Relaxed surfaces of PaOs3B (Pm-3m)

Miller indices refer to the conventional cell with roughly a = 4.2 Å. A slab's termination, or an adsorbate's site, needn't be the most stable one. Unless it was free, the lattice is the bulk crystal's, which may come from another functional.

A (111) slab (12 B, 36 Os and 12 Pa atoms), relaxed in r2SCAN:
60
Lattice="5.95 0 0 0 10.3058 0 0 0 30.0745" pbc="T T F"
B 0 -0.001 7.789
Pa 0 3.494 8.974
Pa 2.975 8.534 8.99
Os 1.397 0.801 9.07
Os 4.553 0.801 9.07
Os 2.975 3.615 9.113
Os 1.621 5.93 9.117
Os 4.329 5.93 9.117
Os 0 8.681 9.079
B 2.975 1.775 10.044
B 0 6.817 10.039
Pa 0 0.001 11.369
Os 2.975 0.022 11.368
Os 1.495 2.58 11.386
Os 4.455 2.58 11.386
Os 0 5.155 11.419
Pa 2.975 5.156 11.42
Os 1.468 7.716 11.397
Os 4.482 7.716 11.397
B 0 3.427 12.594
B 2.975 8.595 12.564
Os 0 1.722 13.829
Pa 2.975 1.719 13.812
Os 1.476 4.288 13.848
Os 4.474 4.288 13.848
Pa 0 6.868 13.829
Os 2.975 6.89 13.84
Os 1.494 9.44 13.819
Os 4.456 9.44 13.819
B 2.975 5.162 15.043
B 0 10.297 15.032
Os 1.499 0.865 16.227
Os 4.451 0.865 16.227
Os 2.975 3.431 16.246
Os 0 8.569 16.235
Pa 2.975 8.59 16.246
Pa 0 3.434 16.262
Os 1.481 6.018 16.256
Os 4.469 6.018 16.256
B 2.975 1.726 17.481
B 0 6.864 17.511
Os 1.48 2.573 18.689
Os 4.47 2.573 18.689
Os 0 5.131 18.707
Pa 2.975 5.152 18.706
Os 1.507 7.743 18.678
Os 4.443 7.743 18.678
Pa 0 10.303 18.655
Os 2.975 10.304 18.656
B 0 3.377 20.031
B 2.975 8.641 20.035
Os 0 1.538 20.962
Os 1.578 4.351 21.005
Os 4.372 4.351 21.005
Os 2.975 6.778 20.995
Os 1.354 9.528 20.957
Os 4.596 9.528 20.957
Pa 2.975 1.659 21.1
Pa 0 6.924 21.085
B 2.975 5.153 22.285

A (111) slab (6 B, 18 Os and 6 Pa atoms), relaxed in r2SCAN with the first 10 atoms held:
30
Lattice="5.95 0 0 2.975 5.1529 0 0 0 28.86" pbc="T T F"
B 2.975 1.718 12.608
Os 1.488 0.859 13.823
Os 4.463 0.859 13.823
Os 2.975 3.435 13.823
Pa 5.95 3.435 13.823
B 0 0 15.037
Pa 2.975 1.718 16.252
Os 5.95 1.718 16.252
Os 4.463 4.294 16.252
Os 7.438 4.294 16.252
B 0 0 7.784
Pa 2.975 1.718 8.983
Os 5.95 1.617 9.067
Os 4.375 4.344 9.067
Os 7.525 4.344 9.067
B 5.95 3.435 10.102
Pa 0 0 11.378
Os 2.975 0 11.386
Os 1.487 2.577 11.386
Os 4.463 2.577 11.386
B 5.95 3.435 17.508
Pa 0 0 18.676
Os 2.975 0.021 18.675
Os 1.505 2.566 18.675
Os 4.445 2.566 18.675
B 2.975 1.718 20.081
Os 1.351 0.78 20.958
Os 4.599 0.78 20.958
Os 2.975 3.593 20.958
Pa 5.95 3.435 21.106

A (110) slab (10 B, 30 Os and 10 Pa atoms), relaxed in r2SCAN:
50
Lattice="5.95 0 0 0 8.4146 0 0 0 30.3751" pbc="T T F"
Os 1.254 6.311 8.019
Os 4.696 6.311 8.019
B 2.975 2.104 8.976
B 2.975 6.311 9.133
Pa 0 4.218 9.255
Pa 0 8.404 9.255
Os 2.975 0.046 9.416
Os 2.975 4.161 9.416
Os 1.536 2.104 10.71
Os 4.414 2.104 10.71
Os 1.498 6.311 10.754
Os 4.452 6.311 10.754
B 0 2.104 12.14
Os 0 0.005 12.234
Pa 2.975 0.017 12.198
Os 0 4.203 12.234
Pa 2.975 4.191 12.198
B 0 6.311 12.22
Os 1.458 2.104 13.699
Os 4.492 2.104 13.699
Os 1.487 6.311 13.722
Os 4.463 6.311 13.722
Pa 0 0 15.188
Os 2.975 0 15.188
B 2.975 2.104 15.16
Pa 0 4.207 15.188
Os 2.975 4.207 15.188
B 2.975 6.311 15.215
Os 1.487 2.104 16.653
Os 4.463 2.104 16.653
Os 1.458 6.311 16.676
Os 4.492 6.311 16.676
Os 0 4.212 18.141
Os 0 8.41 18.141
B 0 2.104 18.156
Pa 2.975 4.224 18.177
B 0 6.311 18.235
Pa 2.975 8.398 18.177
Os 1.498 2.104 19.621
Os 4.452 2.104 19.621
Os 1.536 6.311 19.665
Os 4.414 6.311 19.665
Os 2.975 4.253 20.959
Os 2.975 8.368 20.959
Pa 0 0.01 21.12
Pa 0 4.197 21.12
B 2.975 2.104 21.242
B 2.975 6.311 21.399
Os 1.254 2.104 22.356
Os 4.696 2.104 22.356

A (100) slab (4 B, 12 Os and 4 Pa atoms), relaxed in r2SCAN with the first 10 atoms held:
20
Lattice="4.2073 0 0 0 4.2073 0 0 0 30.2256" pbc="T T F"
Os 2.104 0 11.957
Os 0 2.104 11.957
B 2.104 2.104 11.957
Pa 0 0 14.061
Os 2.104 2.104 14.061
Os 2.104 0 16.165
Os 0 2.104 16.165
B 2.104 2.104 16.165
Pa 0 0 18.268
Os 2.104 2.104 18.268
B 2.104 2.104 7.541
Os 2.104 0 7.903
Os 0 2.104 7.903
Pa 0 0 9.784
Os 2.104 2.104 9.857
Os 2.104 0 20.373
Os 0 2.104 20.373
B 2.104 2.104 20.375
Os 2.104 2.104 22.377
Pa 0 0 22.508

A (221) slab (16 B, 48 Os and 16 Pa atoms), relaxed in r2SCAN:
80
Lattice="5.95 0 0 0 17.8501 0 0 0 26.7195" pbc="T T F"
Pa 0 17.622 7.991
Os 2.975 17.743 8.08
B 2.975 1.981 8.256
B 0 10.988 8.471
Os 1.24 6.249 8.597
Os 4.71 6.249 8.597
Os 1.634 15.424 8.652
Os 4.316 15.424 8.652
Pa 0 3.875 9.122
Pa 2.975 12.93 9.183
Os 2.975 3.796 9.28
Os 0 12.868 9.319
B 2.975 5.914 9.648
B 0 14.883 9.802
Os 1.499 1.453 9.869
Os 4.451 1.453 9.869
Os 1.422 10.559 9.903
Os 4.528 10.559 9.903
Pa 0 7.961 10.388
Os 2.975 7.868 10.523
Os 0 16.817 10.697
Pa 2.975 16.857 10.658
B 2.975 9.874 11.127
Os 1.511 5.434 11.204
Os 4.439 5.434 11.204
B 0 0.979 11.27
Os 1.479 14.386 11.334
Os 4.471 14.386 11.334
Pa 2.975 2.956 11.935
Os 2.975 11.891 11.948
Os 0 2.958 11.953
Pa 0 11.906 11.964
B 0 4.974 12.587
Os 1.501 9.411 12.596
Os 4.449 9.411 12.596
Os 1.468 0.485 12.732
Os 4.482 0.485 12.732
B 2.975 13.852 12.715
Pa 2.975 6.967 13.249
Os 0 6.968 13.268
Pa 0 15.841 13.47
Os 2.975 15.84 13.451
Os 1.507 4.473 13.988
Os 4.443 4.473 13.988
B 0 8.956 14.005
Os 1.474 13.398 14.124
Os 4.476 13.398 14.124
B 2.975 17.835 14.132
Pa 0 2.002 14.784
Os 2.975 2 14.766
Os 0 10.918 14.772
Pa 2.975 10.903 14.756
B 2.975 3.979 15.449
Os 1.496 8.422 15.386
Os 4.454 8.422 15.386
Os 1.464 17.374 15.515
Os 4.486 17.374 15.515
B 0 12.935 15.592
Os 2.975 5.991 16.022
Pa 0 5.951 16.062
Os 0 14.941 16.196
Pa 2.975 14.847 16.331
Os 1.553 12.249 16.816
Os 4.397 12.249 16.816
Os 1.476 3.506 16.85
Os 4.474 3.506 16.85
B 2.975 7.925 16.917
B 0 16.894 17.071
Os 0 1.162 17.44
Os 2.975 9.94 17.401
Pa 0 9.879 17.537
Pa 2.975 1.084 17.598
Os 1.341 7.385 18.068
Os 4.609 7.385 18.068
Os 1.735 16.559 18.122
Os 4.215 16.559 18.122
B 2.975 11.82 18.249
B 0 2.978 18.464
Os 0 5.065 18.639
Pa 2.975 5.187 18.728
